Relaxed surfaces of CsISe5Te7Zr12Si12 (Amm2)

Miller indices refer to the conventional cell with roughly a = 5.2 Å, b = 5.2 Å, c = 63.9 Å. A slab's termination, or an adsorbate's site, needn't be the most stable one. Unless it was free, the lattice is the bulk crystal's, which may come from another functional.

A (001) slab (1 Cs, 1 I, 5 Se, 12 Si, 7 Te and 12 Zr atoms), relaxed in r2SCAN+rVV10 with the first 26 atoms held:
38
Lattice="5.1596 0 0 0 5.1621 0 0 0 45.1491" pbc="T T F"
Zr 0 0 13.886
Zr 2.58 2.581 13.889
Se 2.58 0 14.882
Se 0 2.581 14.883
Se 0 0 16.949
Se 2.58 2.581 16.95
Zr 2.58 0 17.939
Zr 0 2.581 17.939
Si 1.29 1.291 20.1
Si 3.87 1.291 20.1
Si 1.29 3.871 20.1
Si 3.87 3.871 20.1
Zr 0 0 22.224
Zr 2.58 2.581 22.224
Te 2.58 0 23.605
Te 0 2.581 23.605
Te 0 0 26.599
Te 2.58 2.581 26.598
Zr 2.58 0 27.967
Zr 0 2.581 27.966
Si 1.29 1.291 30.106
Si 3.87 1.291 30.106
Si 1.29 3.872 30.106
Si 3.87 3.872 30.106
Zr 0 0 32.24
Zr 2.58 2.581 32.238
Te 0 0 8.155
Se 2.58 2.581 8.516
Zr 2.58 0 9.598
Zr 0 2.581 9.598
Si 1.29 1.291 11.73
Si 3.87 1.291 11.73
Si 1.29 3.872 11.73
Si 3.87 3.872 11.73
Te 2.58 0 33.644
Te 0 2.581 33.644
Cs 0 0 36.883
I 2.58 2.581 37.051

A (015) slab (3 Cs, 3 I, 15 Se, 36 Si, 21 Te and 36 Zr atoms), relaxed in r2SCAN+rVV10 with the first 43 atoms held:
114
Lattice="5.1621 0 0 0 34.3905 0 0 0 30.9776" pbc="T T F"
Te 2.581 16.32 12.973
Zr 2.581 30.036 12.989
Si 1.291 12.584 13.093
Si 3.872 12.584 13.093
Te 0 1.897 13.243
Te 2.581 8.827 13.222
Se 0 29.116 13.362
Si 1.291 32.52 13.376
Si 3.871 32.52 13.376
Zr 0 15.051 13.486
Zr 0 21.342 13.724
Zr 2.581 0.592 13.771
Si 1.291 23.795 14.123
Si 3.871 23.795 14.123
Se 2.581 27.199 14.137
Te 2.581 20.062 14.242
Cs 0 5.791 14.45
Zr 0 26.282 14.508
Zr 2.581 11.092 15.088
Te 0 17.287 15.365
Zr 0 31.007 15.379
Si 1.291 13.552 15.485
Si 3.872 13.552 15.485
Te 0 9.794 15.613
Se 2.581 2.571 15.753
Se 2.581 30.083 15.753
Si 1.291 33.488 15.767
Si 3.871 33.488 15.767
Zr 2.581 16.019 15.878
Zr 2.581 22.31 16.115
Zr 0 1.552 16.166
Si 1.291 24.763 16.515
Si 3.871 24.763 16.515
Se 0 28.167 16.528
Te 0 21.03 16.633
I 2.581 6.716 16.859
Zr 2.581 27.25 16.9
Zr 0 12.058 17.481
Te 2.581 18.256 17.756
Zr 2.581 31.971 17.772
Si 1.291 14.52 17.876
Si 3.872 14.52 17.876
Te 2.581 10.763 18.005
Te 2.561 13.69 7.895
Se 0 27.271 8.323
Te 0 34.182 8.364
Si 1.296 10.623 8.548
Zr 2.581 28.124 8.502
Te 2.58 18.672 8.617
Si 1.304 30.576 8.693
Si 3.858 30.576 8.693
Zr 5.136 13.001 8.828
Zr 5.161 19.708 9.081
Zr 2.581 33.022 9.107
Se 2.581 25.307 9.232
Si 1.307 22.064 9.396
Si 3.854 22.065 9.396
Cs 0.133 3.498 9.647
Te 0.015 8.394 9.589
Zr 0 24.509 9.766
Zr 2.589 9.165 10.395
Te 5.146 15.344 10.477
Zr 0 29.03 10.654
Si 1.298 11.592 10.757
Si 3.857 11.624 10.829
Se 2.582 0.665 10.967
I 2.715 5.832 10.991
Si 1.301 31.528 10.997
Si 3.861 31.528 10.997
Zr 2.552 14.052 11.053
Se 2.581 28.099 11.077
Zr 2.581 20.444 11.285
Zr 0 33.981 11.356
Si 1.273 22.88 11.726
Si 3.889 22.88 11.726
Se 0 26.276 11.743
Te 0 19.059 11.783
Zr 2.581 25.357 12.104
Zr 0.016 10.133 12.704
Te 0 3.872 18.021
Se 0 31.036 18.136
Si 1.269 0.029 18.151
Si 3.893 0.029 18.151
Zr 5.146 17.01 18.281
Zr 2.581 2.455 18.531
Zr 5.159 23.295 18.58
Se 2.58 29.225 18.8
Si 1.302 25.774 18.91
Si 3.858 25.774 18.91
Te 2.577 22.023 19.098
Zr 5.161 28.291 19.231
Cs 0.014 7.836 19.527
Zr 2.627 13.023 19.929
Si 1.317 15.465 20.134
Zr 0 32.81 20.108
Si 3.878 15.492 20.197
Si 1.304 0.871 20.473
Si 3.858 0.871 20.473
Te 0.037 11.843 20.461
Zr 2.528 17.853 20.584
Se 2.581 32.031 20.645
Zr 0 3.222 20.727
Te 5.109 18.957 20.827
Zr 2.579 24.345 20.89
Se 2.581 4.026 20.974
Si 1.301 26.784 21.191
Si 3.858 26.783 21.191
Zr 2.58 29.227 21.375
Te 5.16 23.272 21.61
Se 5.161 30.075 21.552
I 2.608 9.627 21.706
Zr 0.097 14.119 22.129
Si 3.791 16.345 22.452
Te 2.68 13.627 23.111

A (015) slab (5 Cs, 5 I, 25 Se, 60 Si, 35 Te and 60 Zr atoms), relaxed in r2SCAN+rVV10 with the first 43 atoms held:
190
Lattice="5.1621 0 0 0 34.3905 0 0 0 40.5434" pbc="T T F"
Te 2.581 18.256 17.756
Zr 2.581 31.971 17.772
Si 1.291 14.52 17.876
Si 3.872 14.52 17.876
Te 0 3.832 18.026
Te 2.581 10.763 18.005
Se 0 31.051 18.145
Si 1.291 0.065 18.159
Si 3.871 0.065 18.159
Zr 0 16.986 18.269
Zr 0 23.277 18.507
Zr 2.581 2.528 18.554
Si 1.291 25.731 18.906
Si 3.871 25.731 18.906
Se 2.581 29.135 18.92
Te 2.581 21.997 19.025
Cs 0 7.726 19.233
Zr 0 28.217 19.291
Zr 2.581 13.027 19.871
Te 0 19.222 20.148
Zr 0 32.942 20.162
Si 1.291 15.487 20.268
Si 3.872 15.487 20.268
Te 0 11.73 20.396
Se 2.581 4.506 20.536
Se 2.581 32.018 20.536
Si 1.291 1.033 20.55
Si 3.871 1.033 20.55
Zr 2.581 17.955 20.661
Zr 0 3.487 20.949
Zr 2.581 24.245 20.898
Si 1.291 26.698 21.298
Si 3.871 26.698 21.298
Se 0 30.103 21.311
Te 0 22.965 21.416
I 2.581 8.651 21.642
Zr 2.581 29.185 21.683
Zr 0 13.993 22.263
Te 2.581 20.191 22.539
Zr 2.581 33.907 22.555
Si 1.291 16.455 22.659
Si 3.872 16.455 22.659
Te 2.581 12.698 22.788
Te 2.555 13.576 7.873
Se 0 27.323 8.369
Te 5.161 34.179 8.395
Te 2.58 18.797 8.502
Si 1.312 10.541 8.581
Zr 2.581 28.176 8.557
Zr 5.124 12.898 8.817
Si 1.28 30.597 8.769
Si 3.882 30.597 8.769
Zr 5.161 19.82 8.999
Se 2.581 25.389 9.248
Zr 2.58 33.037 9.161
Si 1.314 22.168 9.351
Si 3.847 22.168 9.351
Cs 0.135 3.48 9.573
Te 0.023 8.308 9.6
Zr 0 24.602 9.767
Zr 2.601 9.085 10.416
Te 5.145 15.265 10.426
Zr 0 29.063 10.735
Si 1.294 11.522 10.782
Si 3.86 11.542 10.832
Se 2.582 0.679 11.001
I 2.713 5.749 10.985
Zr 2.55 13.972 11.025
Se 2.581 28.144 11.143
Si 1.307 31.546 11.054
Si 3.854 31.546 11.054
Zr 2.581 20.517 11.206
Zr 0 34.002 11.394
Te 5.161 19.105 11.685
Si 1.272 22.942 11.691
Si 3.889 22.942 11.691
Se 0 26.323 11.781
Zr 2.581 25.41 12.12
Zr 0.018 10.08 12.736
Te 2.577 16.266 12.876
Si 3.868 12.539 13.09
Si 1.282 12.557 13.132
Zr 2.581 30.068 13.093
Te 0 1.947 13.232
Te 2.589 8.743 13.242
Zr 5.16 15.004 13.432
Se 0 29.132 13.446
Si 1.282 32.551 13.419
Si 3.88 32.551 13.419
Zr 0 21.386 13.664
Zr 2.581 0.61 13.798
Te 2.58 20.09 14.121
Si 1.289 23.835 14.112
Si 3.873 23.835 14.112
Cs 0.023 5.715 14.247
Se 2.581 27.227 14.198
Zr 0 26.308 14.542
Zr 2.577 11.076 15.096
Te 5.161 17.263 15.323
Zr 0 31.03 15.415
Si 1.287 13.539 15.465
Si 3.869 13.548 15.487
Te 5.161 9.766 15.627
Se 2.581 2.601 15.745
Zr 2.582 16.005 15.845
Se 2.581 30.105 15.805
Si 1.289 33.508 15.783
Si 3.872 33.508 15.783
Zr 2.581 22.31 16.082
Zr 0 1.563 16.182
Si 1.293 24.765 16.52
Si 3.869 24.765 16.52
Te 0 21.039 16.587
Se 0 28.172 16.557
I 2.591 6.672 16.713
Zr 2.581 27.25 16.929
Zr 5.158 12.06 17.478
Te 5.162 5.773 22.779
Si 1.291 1.993 22.92
Si 3.87 1.993 22.92
Se 0 32.978 22.902
Zr 0.002 18.931 23.057
Zr 2.58 4.455 23.32
Zr 5.161 25.209 23.316
Si 1.292 27.654 23.705
Si 3.866 27.654 23.706
Se 2.579 31.052 23.666
Te 2.58 23.948 23.832
Cs 0.005 9.743 24.124
Zr 5.16 30.134 24.065
Zr 2.578 14.983 24.671
Zr 5.161 0.464 24.903
Te 5.161 21.206 24.923
Si 1.293 17.445 25.047
Si 3.872 17.451 25.065
Te 0.001 13.693 25.21
Si 1.289 2.935 25.297
Si 3.871 2.935 25.297
Se 2.58 6.435 25.281
Se 2.58 33.939 25.264
Zr 2.582 19.938 25.445
Zr 5.161 5.383 25.676
Zr 2.576 26.188 25.738
Se 5.159 32.048 26.023
Si 1.275 28.63 26.095
Si 3.88 28.63 26.095
Te 5.157 24.939 26.28
Zr 2.578 31.114 26.392
I 2.591 10.639 26.735
Zr 0.003 15.975 27.094
Zr 2.579 1.392 27.307
Te 2.561 22.233 27.346
Si 1.293 18.442 27.422
Si 3.881 18.429 27.392
Te 5.161 7.709 27.549
Te 2.589 14.7 27.614
Se 5.16 0.492 27.659
Si 1.268 3.86 27.68
Si 3.892 3.86 27.68
Zr 5.135 20.953 27.827
Zr 2.58 6.294 28.044
Zr 5.156 27.198 28.185
Se 2.578 33.08 28.316
Si 1.304 29.673 28.465
Si 3.849 29.674 28.465
Te 2.573 25.93 28.711
Zr 5.159 32.173 28.734
Cs 0.023 11.782 29.266
Zr 2.63 16.969 29.502
Zr 5.16 2.259 29.635
Si 1.312 19.414 29.688
Si 3.88 19.43 29.735
Si 1.313 4.705 29.988
Si 3.846 4.705 29.988
Te 0.041 15.8 30.056
Se 2.579 1.49 30.172
Zr 5.161 7.053 30.244
Zr 2.504 21.796 30.158
Te 5.091 22.907 30.382
Se 2.58 7.85 30.507
Zr 2.576 28.265 30.463
Si 1.277 30.701 30.722
Si 3.877 30.7 30.722
Zr 2.578 33.114 30.903
Se 5.159 33.964 31.072
Te 5.157 27.212 31.218
I 2.618 13.668 31.377
Zr 0.118 18.087 31.7
Si 3.789 20.287 31.991
Te 2.697 17.587 32.682

A (001) slab (1 Cs, 1 I, 5 Se, 12 Si, 7 Te and 12 Zr atoms), relaxed in r2SCAN+rVV10 with the first 27 atoms held:
38
Lattice="5.1596 0 0 0 5.1621 0 0 0 44.9852" pbc="T T F"
Se 0 2.581 11.664
Zr 0 0 12.763
Zr 2.58 2.581 12.754
Si 1.29 1.291 14.889
Si 3.87 1.291 14.889
Si 1.29 3.871 14.889
Si 3.87 3.871 14.889
Zr 2.58 0 17.043
Zr 0 2.581 17.047
Se 0 0 18.04
Se 2.58 2.581 18.04
Se 2.58 0 20.107
Se 0 2.581 20.107
Zr 0 0 21.097
Zr 2.58 2.581 21.097
Si 1.29 1.291 23.257
Si 3.869 1.291 23.257
Si 1.29 3.871 23.257
Si 3.869 3.871 23.257
Zr 2.58 0 25.382
Zr 0 2.581 25.382
Te 0 0 26.762
Te 2.58 2.581 26.762
Te 2.58 0 29.756
Te 0 2.581 29.755
Zr 0 0 31.124
Zr 2.58 2.581 31.124
I 2.58 2.581 8.097
Cs 0 0 8.229
Te 2.58 0 11.335
Si 1.29 1.29 33.263
Si 3.87 1.29 33.263
Si 1.29 3.872 33.263
Si 3.87 3.872 33.263
Zr 2.58 0 35.398
Zr 0 2.581 35.397
Te 0 0 36.802
Te 2.58 2.581 36.803

A (106) slab (3 Cs, 3 I, 15 Se, 36 Si, 21 Te and 36 Zr atoms), relaxed in r2SCAN+rVV10 with the first 38 atoms held:
114
Lattice="5.1596 0 0 2.5798 35.4422 0 0 0 30.0803" pbc="T T F"
Te 5.16 29.274 12.833
Zr 5.16 0.086 13.002
Si 3.87 33.024 13.22
Si 6.449 33.024 13.22
Se 2.58 0.98 13.436
Zr 2.58 30.548 13.452
I 5.16 25.348 13.796
Te 5.16 13.773 13.912
Zr 2.58 19.976 14.055
Se 5.16 2.839 14.339
Zr 2.58 8.711 14.322
Si 1.29 17.493 14.284
Si 3.869 17.493 14.284
Zr 2.58 15.004 14.51
Si 1.29 6.236 14.555
Si 3.869 6.236 14.555
Te 5.16 21.233 14.666
Zr 2.58 3.729 14.771
Te 5.16 9.953 14.925
Se 2.58 28.431 15.293
Zr 5.16 34.398 15.322
Si 3.87 31.896 15.542
Si 6.449 31.896 15.542
Zr 5.16 29.412 15.77
Se 2.58 35.294 15.757
Cs 2.58 24.179 16.097
Te 2.58 12.646 16.233
Zr 5.16 18.846 16.376
Zr 5.16 7.583 16.644
Si 1.29 16.365 16.605
Si 3.869 16.365 16.605
Se 2.58 1.711 16.66
Zr 5.16 13.877 16.831
Si 1.29 5.109 16.876
Si 3.869 5.109 16.876
Te 2.58 20.105 16.987
Zr 5.16 2.602 17.093
Te 2.58 8.826 17.247
Te 5.16 32.055 8.02
Se 2.58 3.158 8.54
Zr 5.16 2.303 8.662
Si 3.859 35.308 8.673
Si 6.46 35.308 8.673
Zr 2.58 32.799 8.936
Te 5.16 16.25 9.119
Te 5.16 23.143 9.234
I 5.16 28.626 9.264
Te 5.16 11.714 9.407
Se 5.16 5.064 9.577
Zr 2.58 22.047 9.616
Si 3.875 19.675 9.742
Si 6.444 19.675 9.742
Zr 2.58 10.661 9.805
Zr 2.58 17.265 9.9
Si 1.274 8.284 9.957
Si 3.886 8.284 9.957
Zr 2.58 5.82 10.161
Zr 2.58 1.247 10.742
Se 2.58 30.753 10.664
Si 3.867 34.18 10.916
Si 6.452 34.18 10.916
Zr 5.16 31.628 11.044
Se 5.16 2.159 11.235
Cs 2.58 26.535 11.17
Te 2.58 14.88 11.54
Zr 5.16 21.114 11.714
Zr 5.16 9.772 11.95
Se 2.58 3.924 12.014
Si 3.851 18.621 11.979
Si 6.468 18.621 11.979
Zr 5.16 16.121 12.134
Si 1.308 7.313 12.226
Si 3.852 7.313 12.226
Zr 5.16 4.815 12.437
Te 2.58 22.494 12.356
Te 2.58 11.117 12.546
Te 5.16 26.985 17.42
Zr 2.58 33.311 17.653
Si 3.886 30.817 17.851
Si 6.433 30.817 17.851
Zr 2.58 28.381 18.07
Se 5.16 34.19 18.082
Te 5.16 11.419 18.549
Zr 2.58 17.706 18.738
Se 5.16 0.512 18.861
Si 1.27 15.238 18.911
Si 3.89 15.238 18.911
Zr 2.58 6.436 19.038
Si 1.279 3.939 19.199
Si 3.881 3.939 19.199
Zr 2.58 12.741 19.178
Te 5.16 18.991 19.337
Zr 2.58 1.408 19.352
Te 5.16 7.659 19.642
I 5.16 24.066 19.885
Zr 5.16 32.267 19.921
Si 3.864 29.778 20.097
Si 6.455 29.778 20.097
Zr 5.16 27.329 20.195
Se 2.58 26.793 20.547
Se 2.58 33.015 20.51
Cs 2.58 21.583 20.848
Zr 5.16 16.582 20.985
Si 1.291 14.181 21.145
Si 3.869 14.181 21.145
Zr 5.16 5.228 21.274
Zr 5.16 11.794 21.297
Zr 5.16 0.324 21.428
Si 1.275 2.776 21.41
Si 3.885 2.776 21.41
Se 5.16 34.91 21.551
Te 2.58 10.719 21.655
Te 2.58 17.674 21.785
Te 2.58 6.247 22.065

A (011) slab (3 Cs, 3 I, 15 Se, 36 Si, 21 Te and 36 Zr atoms), relaxed in r2SCAN+rVV10 with the first 46 atoms held:
114
Lattice="5.1621 0 0 0 31.9841 0 0 0 31.4637" pbc="T T F"
Te 0 11.097 12.878
Zr 2.581 9.734 12.988
Si 1.291 26.02 12.964
Si 3.871 26.02 12.964
Zr 0 5.474 13.333
Te 2.581 4.081 13.446
Si 1.291 17.679 13.639
Si 3.871 17.679 13.639
Cs 0 0.817 13.71
Se 2.581 29.338 13.99
Zr 0 28.242 14.079
Si 1.291 7.705 14.446
Si 3.872 7.705 14.446
Zr 2.581 23.973 14.424
Se 0 22.983 14.504
Se 2.581 20.923 14.671
Zr 0 19.936 14.751
Zr 2.581 15.665 15.096
Te 0 14.289 15.208
Te 2.581 11.306 15.449
Si 1.291 26.228 15.536
Si 3.871 26.228 15.536
Zr 0 9.941 15.56
Zr 2.581 5.684 15.904
Te 0 4.289 16.017
Si 1.291 17.887 16.211
Si 3.871 17.887 16.211
I 2.581 0.978 16.285
Te 0 29.862 16.536
Zr 2.581 28.459 16.649
Si 1.291 7.913 17.018
Si 3.872 7.913 17.018
Zr 0 24.184 16.995
Se 2.581 23.191 17.076
Se 0 21.131 17.242
Zr 2.581 20.144 17.322
Zr 0 15.873 17.668
Te 2.581 14.497 17.779
Te 0 11.513 18.021
Zr 2.581 10.15 18.131
Si 1.291 26.436 18.107
Si 3.871 26.436 18.107
Zr 0 5.89 18.476
Te 2.581 4.498 18.588
Si 1.291 18.095 18.782
Si 3.871 18.095 18.782
Te 2.581 4.268 7.674
Cs 0 0.653 8.427
Zr 0 5.199 8.444
Se 2.581 28.403 8.602
Si 1.293 17.427 8.672
Si 3.869 17.427 8.672
Se 0 22.683 9.13
Zr 0 27.72 9.176
Si 1.296 7.35 9.427
Si 3.866 7.35 9.427
Se 2.581 20.597 9.398
Zr 2.581 23.452 9.543
Zr 0 19.662 9.68
Te 0 14.053 9.76
Zr 2.581 15.358 9.934
Te 2.581 10.748 10.107
Si 1.281 25.738 10.439
Si 3.881 25.738 10.439
Zr 0 9.539 10.468
Zr 2.581 5.287 10.745
Te 0 3.768 10.826
I 2.581 0.515 10.926
Si 1.292 17.532 11.088
Si 3.87 17.532 11.088
Te 0 29.461 11.355
Zr 2.581 28.002 11.535
Si 1.269 7.497 11.893
Si 3.893 7.497 11.893
Zr 0 23.72 11.894
Se 2.581 22.725 12.011
Se 0 20.763 12.112
Zr 2.581 19.776 12.173
Zr 0 15.439 12.456
Te 2.581 14.087 12.575
Se 2.581 29.769 19.145
Cs 0 1.2 19.153
Zr 0 28.604 19.162
Si 1.312 8.122 19.567
Si 3.85 8.122 19.567
Se 0 23.366 19.649
Zr 2.581 24.361 19.578
Se 2.581 21.404 19.748
Zr 0 20.402 19.846
Zr 2.581 16.132 20.267
Te 0 14.709 20.473
Si 1.267 26.607 20.616
Si 3.895 26.607 20.616
Zr 0 10.337 20.73
Te 2.581 11.829 20.663
Zr 2.581 6.094 21.004
Te 0 4.802 21.317
Si 1.284 18.402 21.315
Si 3.878 18.402 21.315
Zr 2.581 28.784 21.649
Si 1.284 8.273 22.029
Si 3.878 8.273 22.029
Zr 0 24.533 22.071
Zr 2.581 20.66 22.205
Se 2.581 23.61 22.349
I 2.581 31.667 22.327
Zr 0 16.453 22.646
Se 0 21.466 22.598
Zr 2.581 10.422 23.055
Si 1.353 26.693 23.081
Si 3.809 26.693 23.081
Te 0 29.02 23.218
Te 2.581 15.65 23.466
Te 0 11.269 23.8

A (015) slab (3 Cs, 3 I, 15 Se, 36 Si, 21 Te and 36 Zr atoms), relaxed in r2SCAN+rVV10 with the first 40 atoms held:
114
Lattice="5.1621 0 0 0 34.3905 0 0 0 30.1487" pbc="T T F"
Zr 0 26.282 12.393
Zr 2.581 11.092 12.973
Te 0 17.287 13.249
Zr 0 31.007 13.264
Si 1.291 13.552 13.369
Si 3.872 13.552 13.369
Te 0 9.794 13.498
Se 2.581 2.571 13.638
Se 2.581 30.083 13.638
Si 1.291 33.488 13.652
Si 3.871 33.488 13.652
Zr 2.581 16.019 13.762
Zr 2.581 22.31 14
Zr 0 1.552 14.05
Si 1.291 24.763 14.399
Si 3.871 24.763 14.399
Se 0 28.167 14.413
Te 0 21.03 14.518
I 2.581 6.716 14.744
Zr 2.581 27.25 14.784
Zr 0 12.058 15.365
Te 2.581 18.256 15.64
Zr 2.581 31.971 15.657
Si 1.291 14.52 15.76
Si 3.872 14.52 15.76
Te 0 3.832 15.91
Te 2.581 10.763 15.889
Si 1.291 0.065 16.043
Si 3.871 0.065 16.043
Se 0 31.051 16.029
Zr 0 16.986 16.154
Zr 2.581 2.528 16.438
Zr 0 23.277 16.391
Si 1.291 25.731 16.79
Si 3.871 25.731 16.79
Se 2.581 29.135 16.805
Te 2.581 21.997 16.909
Cs 0 7.726 17.118
Zr 0 28.217 17.176
Zr 2.581 13.027 17.756
Te 0 8.338 7.894
Te 0 15.149 8.301
Zr 2.581 9.322 8.398
Se 2.581 28.22 8.604
Si 1.282 11.689 8.697
Si 3.88 11.689 8.697
Zr 0 29.067 8.797
Se 2.581 0.398 8.866
Te 0 19.626 8.903
Zr 2.581 14.083 9.007
Si 1.291 31.509 8.976
Si 3.871 31.509 8.976
Zr 0 33.974 9.32
Zr 2.581 20.65 9.365
Se 0 26.252 9.516
Si 1.275 23.013 9.672
Si 3.887 23.013 9.672
I 2.581 4.249 9.961
Zr 2.581 25.459 10.045
Zr 0 10.129 10.563
Te 2.581 16.347 10.809
Zr 2.581 29.982 10.934
Si 1.311 12.591 10.995
Si 3.851 12.591 10.995
Te 0 1.844 11.129
Te 2.581 8.683 11.108
Zr 0 15.071 11.318
Si 1.282 32.492 11.268
Si 3.88 32.492 11.268
Se 0 29.037 11.368
Zr 2.581 0.62 11.618
Zr 0 21.395 11.564
Si 1.309 23.827 12.003
Si 3.853 23.827 12.003
Se 2.581 27.221 12.025
Te 2.581 20.021 12.073
Cs 0 5.695 12.17
Te 0 19.323 18.033
Si 1.271 15.486 18.131
Si 3.891 15.486 18.131
Zr 0 32.907 18.054
Se 2.581 4.549 18.305
Te 0 11.717 18.302
Si 1.31 0.992 18.427
Si 3.852 0.992 18.427
Se 2.581 31.997 18.426
Zr 2.581 17.961 18.568
Zr 0 3.411 18.816
Zr 2.581 24.26 18.857
Se 0 30.183 19.08
Si 1.279 26.74 19.187
Si 3.883 26.74 19.187
Te 0 22.998 19.377
Zr 2.581 29.255 19.51
Zr 0 14.015 20.099
I 2.581 7.719 20.201
Si 1.292 16.389 20.43
Si 3.871 16.389 20.43
Zr 2.581 33.786 20.397
Si 1.277 1.857 20.738
Si 3.885 1.857 20.738
Zr 0 18.761 20.746
Zr 2.581 4.287 20.871
Te 2.581 12.846 20.86
Se 0 32.993 20.93
Te 2.581 19.799 21.19
Zr 0 25.313 21.169
Si 1.277 27.75 21.47
Si 3.885 27.75 21.47
Te 0 5.004 21.681
Cs 0 9.848 21.677
Zr 0 30.195 21.655
Se 2.581 31.039 21.838
Te 2.581 24.241 21.888

A (117) slab (4 Cs, 4 I, 20 Se, 48 Si, 28 Te and 48 Zr atoms), relaxed in r2SCAN+rVV10 with the first 54 atoms held:
152
Lattice="7.2985 0 0 1.8307 34.3433 0 0 0 29.8834" pbc="T T F"
Si 3.649 5.555 12.777
Si 7.297 5.554 12.777
Zr 1.826 16.652 13.292
Zr 5.475 16.652 13.292
Zr 3.649 11.996 13.392
Zr 7.299 11.996 13.392
Zr 1.824 7.554 13.578
Zr 5.473 7.558 13.579
Zr 1.827 27.306 13.629
Zr 5.477 27.304 13.628
Zr 3.648 2.903 13.68
Zr 7.297 2.894 13.677
Zr 3.651 22.661 13.734
Zr 7.3 22.661 13.733
Si 1.825 14.001 14.195
Si 5.474 14.001 14.195
Si 1.823 4.876 14.471
Si 5.472 4.876 14.47
Si 1.826 24.647 14.529
Si 5.476 24.647 14.529
Se 1.824 10.398 14.717
Se 5.473 10.398 14.717
Te 5.471 0.91 14.847
Te 1.826 20.711 14.918
Te 5.475 20.712 14.918
Se 1.822 1.204 14.965
Cs 1.827 31.644 15.367
I 5.477 31.687 15.384
Te 3.649 17.255 15.499
Te 7.299 17.255 15.499
Se 3.648 7.801 15.642
Se 7.297 7.801 15.642
Te 3.651 27.925 15.843
Te 7.3 27.924 15.842
Si 3.648 13.323 15.889
Si 7.298 13.322 15.889
Si 3.646 4.197 16.165
Si 7.296 4.197 16.164
Si 3.65 23.968 16.223
Si 7.299 23.968 16.223
Zr 1.824 15.295 16.679
Zr 5.473 15.294 16.679
Zr 3.648 10.639 16.779
Zr 7.297 10.638 16.779
Zr 1.822 6.2 16.967
Zr 5.471 6.197 16.966
Zr 1.826 25.947 17.016
Zr 5.475 25.949 17.016
Zr 3.646 1.537 17.064
Zr 7.295 1.546 17.068
Zr 3.649 21.303 17.121
Zr 7.299 21.304 17.121
Si 1.823 12.644 17.583
Si 5.472 12.644 17.583
I 5.473 3.696 8.005
Te 3.651 19.383 8.125
Te 7.3 19.383 8.126
Se 1.813 3.915 8.338
Cs 0.124 0.083 8.517
Te 3.66 30.299 8.597
Te 7.296 30.292 8.592
Se 3.65 10.627 8.769
Se 7.296 10.626 8.769
Si 3.649 15.636 9.147
Si 7.299 15.636 9.146
Si 3.624 6.957 9.545
Si 7.321 6.957 9.548
Si 3.65 26.505 9.563
Si 7.302 26.505 9.563
Zr 1.825 17.788 9.693
Zr 5.474 17.788 9.693
Zr 3.65 13.133 10.119
Zr 7.298 13.133 10.119
Zr 1.827 28.636 10.095
Zr 5.477 28.627 10.097
Zr 3.623 4.286 10.22
Zr 7.325 4.293 10.224
Zr 1.823 9.084 10.159
Zr 5.473 9.078 10.164
Zr 3.651 24.053 10.5
Zr 7.302 24.053 10.5
Si 1.825 15.219 10.754
Si 5.474 15.218 10.754
Si 5.471 6.318 11.022
Si 1.825 6.304 11.067
Si 1.827 26.012 11.147
Si 5.476 26.009 11.146
Se 1.824 11.666 11.395
Se 5.474 11.663 11.394
Te 1.827 22.019 11.403
Te 5.476 22.021 11.403
Te 1.839 2.287 11.482
Se 5.471 2.588 11.554
Cs 5.475 32.817 11.801
Te 3.65 18.503 11.897
Te 7.299 18.503 11.897
I 1.819 33.064 11.893
Se 3.647 9.188 12.26
Se 7.299 9.188 12.26
Te 3.65 29.243 12.316
Te 7.303 29.244 12.316
Si 3.65 14.641 12.533
Si 7.299 14.641 12.533
Si 3.652 25.325 12.895
Si 7.3 25.324 12.896
Si 1.822 3.559 17.822
Si 5.469 3.568 17.813
Si 1.825 23.285 17.846
Si 5.475 23.283 17.847
Se 1.822 9.031 18.124
Se 5.472 9.028 18.126
Te 1.825 19.369 18.429
Te 5.475 19.37 18.429
Se 7.297 34.294 18.405
Te 3.638 33.941 18.495
I 1.987 30.272 18.916
Se 3.636 6.529 18.967
Se 7.304 6.529 18.965
Te 3.648 15.822 19.035
Te 7.297 15.822 19.035
Cs 5.664 30.44 18.952
Si 3.647 11.843 19.32
Si 7.297 11.843 19.32
Te 3.66 26.59 19.352
Te 7.295 26.594 19.356
Si 3.63 3.022 19.572
Si 7.302 3.006 19.577
Si 3.652 22.584 19.601
Si 7.3 22.586 19.6
Zr 1.823 13.789 19.994
Zr 5.472 13.789 19.994
Zr 5.472 5.095 20.237
Zr 3.646 9.102 20.218
Zr 7.297 9.102 20.218
Zr 1.829 24.541 20.233
Zr 5.476 24.529 20.24
Zr 1.815 5.032 20.263
Zr 3.781 0.506 20.459
Zr 7.117 0.478 20.475
Zr 3.649 19.96 20.641
Zr 7.301 19.961 20.642
Si 1.823 11.285 20.883
Si 5.472 11.286 20.884
Si 1.808 2.471 21.214
Si 5.468 2.577 21.16
Si 1.826 22.094 21.175
Si 5.475 22.084 21.178
Se 1.822 7.566 21.606
Se 5.471 7.576 21.616
Te 7.219 33.23 22.094
Te 1.825 18.324 22.168
Te 5.474 18.315 22.157
